Relaxed structures: Cmmm Ta5B6(010) on P4/mmm Ba2Nb5O9(001)

8 cells of Ta5B6(010) on 5 of Ba2Nb5O9(001), with [101] along [120]; the film is strained by +4.9% and +0.4% in the plane and −0.9% along its normal. The learned potential PET-MAD placed the film on the substrate, for up to three pairs of terminations. DFT then relaxed up to 6 Å on each side of the interface, with the rest of the substrate held and the rest of the film rigid, and the same atoms of each slab alone.

The strained slab of Cmmm Ta5B6(010) alone (96 B and 80 Ta atoms), relaxed in r2SCAN+rVV10:
176
Lattice="4.1681 8.3361 0 -8.3361 4.1681 0 0 0 34.56" pbc="T T F"
B -3.15 3.18 6.756
B -0.024 4.222 6.756
B -7.318 5.264 6.756
B -4.192 6.306 6.756
B -1.066 7.348 6.756
B 2.06 8.39 6.756
B -5.234 9.432 6.756
B -2.108 10.474 6.756
Ta -1.067 2.138 7.485
Ta -5.236 4.222 7.485
Ta -2.109 5.263 7.485
Ta 1.017 6.306 7.485
Ta -6.277 7.348 7.485
Ta -3.151 8.39 7.485
Ta -0.024 9.432 7.485
Ta -4.193 11.516 7.485
B -3.151 3.18 8.44
B -0.025 4.222 8.44
B -7.319 5.264 8.44
B -4.193 6.306 8.44
B -1.067 7.348 8.44
B 2.059 8.39 8.441
B -5.235 9.432 8.44
B -2.109 10.474 8.44
B -2.63 1.617 9.405
B 0.496 2.659 9.405
B -6.798 3.701 9.405
B -3.672 4.743 9.405
B -0.546 5.785 9.405
B 2.58 6.827 9.405
B -4.714 7.869 9.405
B -1.588 8.911 9.405
Ta -0.546 0.575 10.113
Ta -4.714 2.659 10.113
Ta -1.588 3.701 10.113
Ta 1.538 4.743 10.113
Ta -5.756 5.785 10.113
Ta -2.63 6.827 10.113
Ta 0.496 7.869 10.113
Ta -3.672 9.953 10.113
Ta -2.63 1.618 11.902
Ta 0.496 2.66 11.902
Ta -6.798 3.702 11.902
Ta -3.672 4.744 11.902
Ta -0.546 5.786 11.902
Ta 2.58 6.828 11.902
Ta -4.714 7.87 11.902
Ta -1.588 8.912 11.902
B -0.545 0.574 12.599
B -4.713 2.658 12.599
B -1.587 3.7 12.599
B 1.538 4.742 12.599
B -5.756 5.784 12.599
B -2.629 6.826 12.599
B 0.496 7.868 12.599
B -3.672 9.952 12.599
B -1.066 2.138 13.69
B -5.234 4.221 13.69
B -2.108 5.263 13.69
B 1.018 6.306 13.69
B -6.276 7.348 13.69
B -3.15 8.389 13.69
B -0.024 9.431 13.69
B -4.192 11.516 13.69
Ta -3.15 3.179 14.386
Ta -0.024 4.221 14.386
Ta -7.318 5.263 14.386
Ta -4.192 6.305 14.386
Ta -1.066 7.347 14.386
Ta 2.06 8.389 14.386
Ta -5.234 9.431 14.386
Ta -2.108 10.473 14.386
Ta -1.067 2.138 16.18
Ta -5.235 4.222 16.18
Ta -2.109 5.264 16.18
Ta 1.017 6.306 16.18
Ta -6.277 7.348 16.18
Ta -3.151 8.39 16.18
Ta -0.025 9.432 16.18
Ta -4.193 11.516 16.18
B -3.151 3.179 16.879
B -0.025 4.221 16.879
B -7.319 5.263 16.879
B -4.193 6.305 16.879
B -1.067 7.347 16.879
B 2.059 8.389 16.879
B -5.235 9.431 16.879
B -2.109 10.473 16.879
B -2.629 1.617 17.859
B 0.497 2.659 17.859
B -6.797 3.701 17.859
B -3.671 4.743 17.859
B -0.545 5.785 17.859
B 2.581 6.827 17.859
B -4.713 7.869 17.859
B -1.587 8.911 17.859
Ta -0.543 0.575 18.742
Ta -4.711 2.659 18.742
Ta -1.585 3.701 18.742
Ta 1.541 4.743 18.742
Ta -5.753 5.785 18.742
Ta -2.627 6.827 18.742
Ta 0.499 7.869 18.742
Ta -3.669 9.953 18.742
B -2.629 1.617 19.626
B 0.497 2.659 19.626
B -6.797 3.701 19.626
B -3.671 4.743 19.626
B -0.545 5.785 19.626
B 2.581 6.827 19.626
B -4.713 7.869 19.626
B -1.587 8.911 19.626
B -3.151 3.18 20.605
B -0.025 4.222 20.605
B -7.319 5.264 20.605
B -4.193 6.306 20.605
B -1.067 7.348 20.605
B 2.059 8.39 20.605
B -5.235 9.432 20.605
B -2.109 10.474 20.605
Ta -1.067 2.137 21.304
Ta -5.235 4.221 21.304
Ta -2.109 5.263 21.304
Ta 1.017 6.306 21.304
Ta -6.277 7.348 21.304
Ta -3.151 8.389 21.304
Ta -0.025 9.431 21.304
Ta -4.193 11.515 21.304
Ta -3.151 3.179 23.097
Ta -0.025 4.221 23.097
Ta -7.319 5.263 23.097
Ta -4.193 6.305 23.097
Ta -1.067 7.348 23.097
Ta 2.059 8.389 23.097
Ta -5.235 9.431 23.097
Ta -2.109 10.473 23.097
B -1.066 2.137 23.774
B -5.235 4.221 23.774
B -2.108 5.263 23.774
B 1.017 6.305 23.774
B -6.277 7.347 23.774
B -3.151 8.389 23.774
B -0.025 9.431 23.774
B -4.193 11.515 23.774
B -0.544 0.572 24.903
B -4.712 2.656 24.903
B -1.586 3.698 24.903
B 1.54 4.74 24.903
B -5.754 5.782 24.903
B -2.628 6.824 24.903
B 0.498 7.866 24.903
B -3.67 9.95 24.903
Ta -2.629 1.613 25.531
Ta 0.497 2.655 25.531
Ta -6.797 3.697 25.531
Ta -3.671 4.739 25.531
Ta -0.545 5.781 25.531
Ta 2.581 6.823 25.531
Ta -4.713 7.865 25.531
Ta -1.587 8.907 25.531
Ta -0.545 0.571 27.435
Ta -4.713 2.656 27.435
Ta -1.587 3.697 27.435
Ta 1.539 4.74 27.435
Ta -5.755 5.782 27.435
Ta -2.629 6.824 27.435
Ta 0.497 7.866 27.435
Ta -3.671 9.95 27.435
B -2.629 1.614 27.793
B 0.497 2.656 27.793
B -6.797 3.698 27.793
B -3.671 4.74 27.793
B -0.545 5.782 27.793
B 2.581 6.824 27.793
B -4.713 7.866 27.793
B -1.587 8.908 27.793

The interface (96 B, 10 Ba, 25 Nb, 45 O and 80 Ta atoms), relaxed in r2SCAN+rVV10:
256
Lattice="4.1681 8.3361 0 -8.3361 4.1681 0 0 0 48" pbc="T T F"
O -2.09 2.077 7.3
O -6.258 6.245 7.3
O -2.09 6.245 7.3
O 2.078 6.245 7.3
O -2.09 10.414 7.3
Ba -8.329 4.166 7.431
Ba -4.161 4.166 7.431
Ba 0.007 4.166 7.431
Ba -4.161 8.334 7.431
Ba 0.007 8.334 7.431
Nb -2.084 2.082 9.277
O -0.001 2.082 9.261
O -6.25 4.165 9.261
O -2.082 4.165 9.261
Nb -6.252 6.25 9.277
O -4.169 6.25 9.261
Nb -2.084 6.25 9.277
O -0.001 6.25 9.261
Nb 2.084 6.25 9.277
O -6.25 8.332 9.261
O -2.082 8.332 9.261
O 2.086 8.332 9.261
O -4.169 10.418 9.261
Nb -2.084 10.418 9.277
O -0.001 10.418 9.261
O -2.086 2.081 11.251
O -6.254 6.249 11.251
O -2.086 6.249 11.251
O 2.082 6.249 11.251
O -2.086 10.417 11.251
Ba -8.335 4.167 11.4
Ba -4.167 4.167 11.4
Ba 0.001 4.167 11.4
Ba -4.167 8.335 11.4
Ba 0.001 8.335 11.4
O 0 2.082 13.248
O -0.002 10.419 13.249
O -2.084 4.166 13.253
O 2.079 4.171 13.252
O -4.173 6.244 13.251
O -2.08 8.33 13.251
O 2.082 8.334 13.251
O -4.165 10.425 13.252
Nb -2.085 2.082 13.427
O -6.252 4.167 13.353
Nb -6.262 6.248 13.437
Nb -2.083 6.24 13.438
O -0.001 6.25 13.352
Nb 2.081 6.261 13.437
Nb -2.075 10.421 13.438
Nb -0.003 2.087 15.41
O -8.325 4.167 15.423
O -4.181 4.166 15.425
Nb -2.09 4.166 15.418
O -0.002 4.179 15.422
Nb 2.08 4.175 15.386
Nb -4.177 6.248 15.385
O -4.169 8.335 15.372
Nb -2.082 8.325 15.383
O 0 8.322 15.422
Nb 2.088 8.336 15.414
Nb -4.16 10.423 15.385
Nb 0.002 10.414 15.409
Nb -6.253 4.165 15.49
Nb -0.001 6.25 15.487
O -0.014 2.155 17.366
O -2.165 4.161 17.376
O -4.103 6.287 17.404
O -6.222 8.269 17.407
O 2.159 8.346 17.371
O -2.121 8.402 17.405
O 0.001 10.338 17.37
O -4.232 10.391 17.409
O -6.244 4.165 17.686
Nb -6.165 6.248 17.723
O 0.001 6.25 17.686
Nb 2.087 6.159 17.707
Nb -2.084 6.347 17.712
Nb -2.174 10.42 17.72
Nb -2.095 2.085 17.803
B 0.001 1.062 19.879
B -4.125 3.102 19.881
B -1.044 4.149 19.886
B 2.128 5.281 19.856
B -5.267 6.28 19.855
B -2.093 7.222 19.857
B 1.084 8.347 19.883
B -3.032 10.386 19.857
Ta -6.234 4.167 19.999
Ta 0.015 6.249 19.986
Ta 0.998 3.169 20.334
Ta -3.143 5.149 20.331
Ta 3.183 7.347 20.332
Ta -4.149 8.334 20.286
Ta -0.957 9.334 20.33
Ta -2.064 2.081 20.411
Ta 2.107 5.216 22.144
Ta -5.195 6.256 22.142
Ta -2.068 7.285 22.144
Ta -3.102 10.413 22.142
Ta 0.02 1.055 22.202
Ta -4.149 3.11 22.201
Ta -1.041 4.17 22.203
Ta 1.081 8.33 22.201
B 1.069 3.135 22.811
B -6.232 4.166 22.835
B -3.121 5.221 22.81
B 0.019 6.251 22.842
B 3.16 7.28 22.809
B -4.149 8.334 22.781
B -1.029 9.365 22.809
B -2.064 2.082 22.866
B 0.546 4.695 23.834
B -6.738 5.73 23.837
B -3.632 6.771 23.83
B -0.507 7.806 23.834
B -4.666 9.898 23.83
B -1.559 10.939 23.837
B -2.592 3.654 23.853
B 2.63 8.847 23.853
Ta -0.487 2.608 24.728
Ta -4.673 4.693 24.734
Ta -1.548 5.738 24.735
Ta 1.587 6.763 24.735
Ta -5.714 7.816 24.721
Ta -2.583 8.853 24.721
Ta 0.526 9.893 24.728
Ta -3.624 11.976 24.734
B -2.585 3.646 25.603
B 0.541 4.688 25.603
B -6.753 5.73 25.603
B -3.627 6.772 25.603
B -0.501 7.814 25.603
B 2.625 8.856 25.603
B -4.669 9.898 25.603
B -1.543 10.94 25.603
B -2.065 2.083 26.582
B 1.061 3.124 26.582
B -6.233 4.167 26.582
B -3.107 5.208 26.582
B 0.019 6.25 26.582
B 3.145 7.293 26.582
B -4.149 8.335 26.582
B -1.023 9.377 26.582
Ta 0.019 1.04 27.281
Ta -4.149 3.124 27.281
Ta -1.023 4.166 27.281
Ta 2.103 5.208 27.281
Ta -5.191 6.25 27.281
Ta -2.065 7.292 27.281
Ta 1.061 8.334 27.281
Ta -3.107 10.418 27.281
Ta -2.065 2.083 29.076
Ta 1.061 3.125 29.076
Ta -6.233 4.167 29.076
Ta -3.107 5.209 29.076
Ta 0.019 6.251 29.076
Ta 3.145 7.293 29.076
Ta -4.149 8.335 29.076
Ta -1.023 9.377 29.076
B 0.019 1.04 29.772
B -4.149 3.124 29.772
B -1.023 4.166 29.772
B 2.103 5.208 29.772
B -5.191 6.25 29.772
B -2.065 7.292 29.772
B 1.061 8.334 29.772
B -3.107 10.418 29.772
B -0.501 2.603 30.864
B -4.669 4.687 30.864
B -1.543 5.729 30.864
B 1.583 6.771 30.864
B -5.711 7.813 30.864
B -2.585 8.855 30.864
B 0.541 9.897 30.864
B -3.627 11.981 30.864
Ta -2.586 3.645 31.559
Ta 0.54 4.687 31.559
Ta -6.754 5.729 31.559
Ta -3.628 6.771 31.559
Ta -0.502 7.813 31.559
Ta 2.624 8.855 31.559
Ta -4.67 9.897 31.559
Ta -1.544 10.939 31.559
Ta -0.502 2.603 33.354
Ta -4.67 4.687 33.354
Ta -1.544 5.729 33.354
Ta 1.582 6.771 33.354
Ta -5.713 7.813 33.354
Ta -2.587 8.855 33.354
Ta 0.54 9.897 33.354
Ta -3.628 11.981 33.354
B -2.586 3.644 34.053
B 0.54 4.686 34.053
B -6.754 5.728 34.053
B -3.628 6.77 34.053
B -0.502 7.812 34.053
B 2.624 8.854 34.053
B -4.67 9.896 34.053
B -1.544 10.938 34.053
B -2.064 2.082 35.033
B 1.062 3.124 35.033
B -6.232 4.166 35.033
B -3.106 5.208 35.033
B 0.02 6.25 35.033
B 3.146 7.292 35.033
B -4.148 8.334 35.033
B -1.022 9.376 35.033
Ta 0.021 1.04 35.915
Ta -4.147 3.124 35.915
Ta -1.021 4.166 35.915
Ta 2.105 5.208 35.915
Ta -5.189 6.25 35.915
Ta -2.063 7.292 35.915
Ta 1.063 8.334 35.915
Ta -3.105 10.418 35.915
B -2.064 2.082 36.782
B 1.062 3.124 36.782
B -6.232 4.166 36.782
B -3.106 5.208 36.782
B 0.02 6.25 36.782
B 3.146 7.292 36.782
B -4.149 8.334 36.782
B -1.022 9.376 36.782
B -2.586 3.645 37.808
B 0.54 4.687 37.808
B -6.754 5.729 37.808
B -3.628 6.771 37.808
B -0.502 7.813 37.808
B 2.624 8.855 37.808
B -4.67 9.898 37.808
B -1.544 10.94 37.808
Ta -0.501 2.603 38.435
Ta -4.67 4.687 38.435
Ta -1.543 5.729 38.435
Ta 1.583 6.771 38.435
Ta -5.712 7.813 38.435
Ta -2.585 8.855 38.435
Ta 0.541 9.897 38.435
Ta -3.627 11.981 38.435
Ta -2.585 3.645 40.326
Ta 0.541 4.687 40.326
Ta -6.753 5.729 40.326
Ta -3.627 6.771 40.326
Ta -0.501 7.813 40.326
Ta 2.625 8.855 40.326
Ta -4.669 9.897 40.326
Ta -1.543 10.939 40.326
B -0.501 2.604 40.689
B -4.669 4.688 40.689
B -1.543 5.73 40.689
B 1.583 6.772 40.689
B -5.711 7.814 40.689
B -2.585 8.856 40.689
B 0.541 9.898 40.689
B -3.627 11.982 40.689

The strained slab of Cmmm Ta5B6(010) alone (96 B and 80 Ta atoms), relaxed in r2SCAN+rVV10:
176
Lattice="4.1681 8.3361 0 -8.3361 4.1681 0 0 0 34.56" pbc="T T F"
B 0.018 1.039 6.828
B -4.15 3.123 6.828
B -1.024 4.165 6.828
B 2.102 5.207 6.828
B -5.192 6.249 6.828
B -2.066 7.291 6.828
B 1.06 8.333 6.828
B -3.108 10.417 6.828
Ta -2.066 2.081 7.236
Ta 1.06 3.123 7.236
Ta -6.234 4.165 7.236
Ta -3.108 5.207 7.236
Ta 0.018 6.249 7.236
Ta 3.144 7.291 7.236
Ta -4.15 8.333 7.236
Ta -1.024 9.375 7.236
Ta 0.018 1.039 9.144
Ta -4.15 3.123 9.144
Ta -1.024 4.165 9.144
Ta 2.102 5.207 9.144
Ta -5.192 6.249 9.144
Ta -2.066 7.291 9.144
Ta 1.06 8.333 9.144
Ta -3.108 10.417 9.144
B -2.066 2.081 9.756
B 1.06 3.123 9.756
B -6.234 4.165 9.756
B -3.108 5.207 9.756
B 0.018 6.249 9.756
B 3.144 7.291 9.756
B -4.15 8.333 9.756
B -1.024 9.375 9.756
B -2.587 3.644 10.8
B 0.539 4.686 10.801
B -6.755 5.728 10.801
B -3.629 6.77 10.8
B -0.503 7.812 10.801
B 2.623 8.854 10.8
B -4.671 9.896 10.8
B -1.545 10.938 10.801
Ta -0.503 2.602 11.687
Ta -4.671 4.686 11.687
Ta -1.545 5.728 11.687
Ta 1.581 6.77 11.687
Ta -5.713 7.812 11.687
Ta -2.587 8.854 11.687
Ta 0.539 9.896 11.687
Ta -3.629 11.98 11.687
B -2.587 3.644 12.562
B 0.54 4.686 12.562
B -6.754 5.728 12.562
B -3.628 6.77 12.562
B -0.502 7.812 12.562
B 2.624 8.854 12.562
B -4.67 9.896 12.562
B -1.544 10.938 12.562
B -2.067 2.081 13.541
B 1.059 3.123 13.541
B -6.235 4.165 13.541
B -3.109 5.207 13.541
B 0.017 6.249 13.541
B 3.143 7.291 13.541
B -4.151 8.333 13.541
B -1.025 9.375 13.541
Ta 0.017 1.038 14.239
Ta -4.15 3.122 14.239
Ta -1.024 4.164 14.239
Ta 2.101 5.206 14.239
Ta -5.192 6.248 14.239
Ta -2.067 7.29 14.239
Ta 1.059 8.332 14.239
Ta -3.109 10.416 14.239
Ta -2.067 2.082 16.034
Ta 1.059 3.124 16.034
Ta -6.235 4.166 16.034
Ta -3.109 5.208 16.034
Ta 0.017 6.25 16.034
Ta 3.143 7.292 16.034
Ta -4.151 8.334 16.034
Ta -1.025 9.376 16.034
B 0.018 1.038 16.73
B -4.15 3.122 16.73
B -1.024 4.164 16.73
B 2.102 5.206 16.73
B -5.192 6.248 16.73
B -2.066 7.29 16.73
B 1.06 8.332 16.73
B -3.108 10.416 16.73
B -0.503 2.601 17.822
B -4.671 4.685 17.822
B -1.545 5.727 17.822
B 1.581 6.769 17.822
B -5.713 7.811 17.822
B -2.587 8.853 17.822
B 0.539 9.895 17.822
B -3.629 11.98 17.822
Ta -2.587 3.643 18.517
Ta 0.539 4.685 18.517
Ta -6.755 5.727 18.517
Ta -3.629 6.769 18.517
Ta -0.503 7.811 18.517
Ta 2.623 8.853 18.517
Ta -4.671 9.895 18.517
Ta -1.545 10.937 18.517
Ta -0.504 2.602 20.312
Ta -4.672 4.686 20.312
Ta -1.546 5.728 20.312
Ta 1.58 6.77 20.312
Ta -5.714 7.812 20.312
Ta -2.588 8.854 20.312
Ta 0.538 9.896 20.312
Ta -3.63 11.98 20.312
B -2.587 3.643 21.011
B 0.538 4.684 21.011
B -6.756 5.726 21.011
B -3.63 6.769 21.011
B -0.503 7.811 21.011
B 2.623 8.853 21.011
B -4.671 9.895 21.011
B -1.546 10.937 21.011
B -2.066 2.081 21.991
B 1.06 3.123 21.991
B -6.234 4.165 21.991
B -3.108 5.207 21.991
B 0.018 6.249 21.991
B 3.144 7.291 21.991
B -4.15 8.333 21.991
B -1.024 9.375 21.991
Ta 0.02 1.039 22.874
Ta -4.148 3.123 22.874
Ta -1.022 4.165 22.874
Ta 2.104 5.207 22.874
Ta -5.19 6.249 22.874
Ta -2.064 7.291 22.874
Ta 1.062 8.333 22.874
Ta -3.106 10.417 22.874
B -2.066 2.08 23.74
B 1.06 3.123 23.74
B -6.234 4.165 23.74
B -3.108 5.207 23.74
B 0.018 6.249 23.74
B 3.144 7.291 23.74
B -4.15 8.333 23.74
B -1.024 9.375 23.74
B -2.587 3.644 24.766
B 0.539 4.686 24.766
B -6.755 5.728 24.766
B -3.63 6.77 24.766
B -0.503 7.812 24.766
B 2.623 8.854 24.766
B -4.671 9.896 24.766
B -1.545 10.938 24.766
Ta -0.503 2.601 25.393
Ta -4.671 4.685 25.393
Ta -1.545 5.727 25.393
Ta 1.581 6.769 25.393
Ta -5.713 7.811 25.393
Ta -2.587 8.853 25.393
Ta 0.539 9.895 25.393
Ta -3.629 11.979 25.393
Ta -2.586 3.644 27.284
Ta 0.54 4.686 27.284
Ta -6.754 5.728 27.284
Ta -3.628 6.77 27.284
Ta -0.502 7.812 27.284
Ta 2.624 8.854 27.284
Ta -4.67 9.896 27.284
Ta -1.544 10.938 27.284
B -0.503 2.602 27.647
B -4.671 4.686 27.647
B -1.545 5.728 27.647
B 1.581 6.77 27.647
B -5.713 7.812 27.647
B -2.587 8.854 27.647
B 0.539 9.896 27.647
B -3.629 11.98 27.647

The interface (96 B, 10 Ba, 25 Nb, 45 O and 80 Ta atoms), relaxed in r2SCAN+rVV10:
256
Lattice="4.1681 8.3361 0 -8.3361 4.1681 0 0 0 48" pbc="T T F"
O -2.09 2.077 7.152
O -6.258 6.245 7.152
O -2.09 6.245 7.152
O 2.078 6.245 7.152
O -2.09 10.414 7.152
Ba -8.329 4.166 7.284
Ba -4.161 4.166 7.284
Ba 0.007 4.166 7.284
Ba -4.161 8.334 7.284
Ba 0.007 8.334 7.284
Nb -2.084 2.082 9.13
O -0.001 2.082 9.113
O -6.25 4.165 9.113
O -2.082 4.165 9.113
Nb -6.252 6.25 9.13
O -4.169 6.25 9.113
Nb -2.084 6.25 9.13
O -0.001 6.25 9.113
Nb 2.084 6.25 9.13
O -6.25 8.332 9.113
O -2.082 8.332 9.113
O 2.086 8.332 9.113
O -4.169 10.418 9.113
Nb -2.084 10.418 9.13
O -0.001 10.418 9.113
O -2.086 2.081 11.104
O -6.254 6.249 11.104
O -2.086 6.249 11.104
O 2.082 6.249 11.104
O -2.086 10.417 11.104
Ba -8.335 4.167 11.253
Ba -4.167 4.167 11.253
Ba 0.001 4.167 11.253
Ba -4.167 8.335 11.253
Ba 0.001 8.335 11.253
O -6.257 4.17 13.106
O -2.08 4.162 13.106
O -4.164 6.255 13.107
O -0.002 6.252 13.104
O -6.252 8.334 13.108
O 2.084 8.334 13.102
O -4.168 10.416 13.108
O -0.004 10.413 13.11
O 0 2.082 13.198
O -2.085 8.334 13.203
Nb -2.081 2.074 13.289
Nb 2.083 6.25 13.28
Nb -6.255 6.259 13.289
Nb -2.074 6.251 13.291
Nb -2.095 10.415 13.291
Nb -6.255 4.175 15.24
O -4.167 4.164 15.233
Nb -2.079 4.159 15.245
Nb -4.158 6.251 15.243
Nb -0.012 10.414 15.244
O 0 0.01 15.275
Nb -0.001 2.083 15.335
O 0.002 4.154 15.278
Nb 0.003 6.245 15.267
Nb -6.246 8.332 15.268
O -4.157 8.334 15.277
Nb -2.084 8.336 15.341
O -0.01 8.333 15.273
Nb 2.079 8.336 15.26
Nb -4.176 10.423 15.269
O 0.02 6.187 17.223
O -6.173 8.343 17.235
O 2.015 8.321 17.223
O -4.168 10.497 17.233
O -4.097 2.1 17.271
O -6.212 4.104 17.26
O -2.119 4.226 17.261
O -4.237 6.212 17.262
O -0.001 2.086 17.525
O -2.1 8.338 17.522
Nb -1.99 10.418 17.542
Nb -2.08 2.153 17.578
Nb -6.26 6.168 17.565
Nb -2.171 6.256 17.561
Nb 2.103 6.246 17.664
B -2.146 3.057 19.706
B 1.027 4.204 19.733
B -6.261 5.28 19.706
B -3.087 6.227 19.7
B -0.025 7.274 19.729
B 3.057 8.321 19.718
B -4.235 9.402 19.735
B -1.161 10.459 19.704
Ta -0.029 2.09 19.89
Ta -2.124 8.341 19.881
Ta -4.207 4.173 20.154
Ta -1.024 5.176 20.184
Ta -5.214 7.362 20.191
Ta 0.958 9.324 20.189
Ta -3.228 11.501 20.177
Ta 2.043 6.258 20.27
Ta -2.13 3.133 21.999
Ta -6.286 5.21 21.999
Ta -3.158 6.253 21.996
Ta -1.092 10.43 21.996
Ta 1.02 4.159 22.059
Ta -0.045 7.285 22.061
Ta 3.067 8.356 22.052
Ta -4.207 9.397 22.061
B -4.208 4.172 22.63
B -0.04 2.088 22.657
B -1.091 5.204 22.656
B 2.042 6.258 22.713
B -5.24 7.283 22.654
B -2.125 8.341 22.659
B 0.99 9.398 22.653
B -3.16 11.479 22.652
B -3.691 2.61 23.793
B -0.568 3.644 23.807
B -7.85 4.7 23.804
B -4.726 5.734 23.793
B -1.616 6.777 23.81
B 1.524 7.816 23.825
B -5.773 8.865 23.827
B -2.633 9.903 23.811
Ta -1.601 1.572 24.488
Ta -5.771 3.653 24.485
Ta -2.646 4.691 24.485
Ta 0.464 5.729 24.494
Ta -6.816 6.771 24.489
Ta -3.684 7.816 24.487
Ta -0.565 8.865 24.487
Ta -4.713 10.952 24.493
Ta -3.688 2.61 26.289
Ta -0.562 3.652 26.289
Ta -7.856 4.693 26.289
Ta -4.73 5.736 26.289
Ta -1.604 6.777 26.289
Ta 1.522 7.819 26.289
Ta -5.772 8.862 26.289
Ta -2.646 9.904 26.289
B -1.603 1.566 26.987
B -5.771 3.65 26.987
B -2.645 4.692 26.987
B 0.481 5.734 26.987
B -6.813 6.776 26.987
B -3.687 7.818 26.987
B -0.561 8.86 26.987
B -4.729 10.944 26.987
B -2.123 3.131 27.968
B 1.002 4.173 27.968
B -6.292 5.215 27.968
B -3.166 6.256 27.968
B -0.04 7.299 27.968
B 3.086 8.341 27.968
B -4.207 9.383 27.968
B -1.082 10.425 27.968
Ta -0.038 2.089 28.85
Ta -4.206 4.173 28.85
Ta -1.08 5.215 28.85
Ta 2.046 6.257 28.85
Ta -5.248 7.299 28.85
Ta -2.122 8.341 28.85
Ta 1.004 9.383 28.85
Ta -3.164 11.467 28.85
B -2.123 3.131 29.734
B 1.003 4.173 29.734
B -6.291 5.215 29.734
B -3.165 6.257 29.734
B -0.039 7.299 29.734
B 3.087 8.341 29.734
B -4.207 9.383 29.734
B -1.081 10.425 29.734
B -1.603 1.568 30.713
B -5.771 3.652 30.713
B -2.645 4.694 30.713
B 0.481 5.736 30.713
B -6.813 6.778 30.713
B -3.687 7.82 30.713
B -0.561 8.862 30.713
B -4.729 10.946 30.713
Ta -3.687 2.609 31.412
Ta -0.561 3.651 31.412
Ta -7.855 4.693 31.412
Ta -4.729 5.735 31.412
Ta -1.603 6.777 31.412
Ta 1.523 7.819 31.412
Ta -5.771 8.861 31.412
Ta -2.645 9.903 31.412
Ta -1.603 1.568 33.207
Ta -5.772 3.652 33.207
Ta -2.645 4.694 33.207
Ta 0.48 5.736 33.207
Ta -6.814 6.779 33.207
Ta -3.688 7.821 33.207
Ta -0.561 8.863 33.207
Ta -4.73 10.947 33.207
B -3.687 2.609 33.903
B -0.561 3.651 33.903
B -7.855 4.693 33.903
B -4.729 5.735 33.903
B -1.603 6.777 33.903
B 1.523 7.819 33.903
B -5.771 8.861 33.903
B -2.645 9.903 33.903
B -0.039 2.088 34.995
B -4.207 4.172 34.995
B -1.081 5.214 34.995
B 2.045 6.256 34.995
B -5.25 7.298 34.995
B -2.123 8.34 34.995
B 1.003 9.382 34.995
B -3.166 11.466 34.995
Ta -2.124 3.13 35.69
Ta 1.002 4.172 35.69
Ta -6.292 5.214 35.69
Ta -3.166 6.256 35.69
Ta -0.04 7.298 35.69
Ta 3.086 8.34 35.69
Ta -4.208 9.382 35.69
Ta -1.082 10.424 35.69
Ta -0.042 2.088 37.49
Ta -4.21 4.172 37.49
Ta -1.084 5.214 37.49
Ta 2.042 6.256 37.49
Ta -5.252 7.298 37.49
Ta -2.126 8.34 37.49
Ta 1 9.382 37.49
Ta -3.168 11.466 37.49
B -2.126 3.13 38.187
B 1 4.172 38.187
B -6.294 5.214 38.187
B -3.168 6.256 38.187
B -0.042 7.298 38.187
B 3.084 8.34 38.187
B -4.21 9.382 38.187
B -1.084 10.424 38.187
B -1.604 1.565 39.142
B -5.772 3.649 39.142
B -2.646 4.691 39.142
B 0.48 5.734 39.142
B -6.814 6.776 39.142
B -3.688 7.818 39.142
B -0.562 8.86 39.142
B -4.73 10.944 39.142
Ta -3.688 2.607 40.11
Ta -0.562 3.648 40.11
Ta -7.856 4.691 40.11
Ta -4.73 5.733 40.11
Ta -1.604 6.775 40.11
Ta 1.522 7.817 40.11
Ta -5.772 8.858 40.11
Ta -2.646 9.9 40.11
B -1.602 1.566 40.824
B -5.77 3.65 40.824
B -2.644 4.692 40.824
B 0.482 5.734 40.824
B -6.812 6.777 40.824
B -3.686 7.819 40.824
B -0.56 8.861 40.824
B -4.728 10.944 40.824
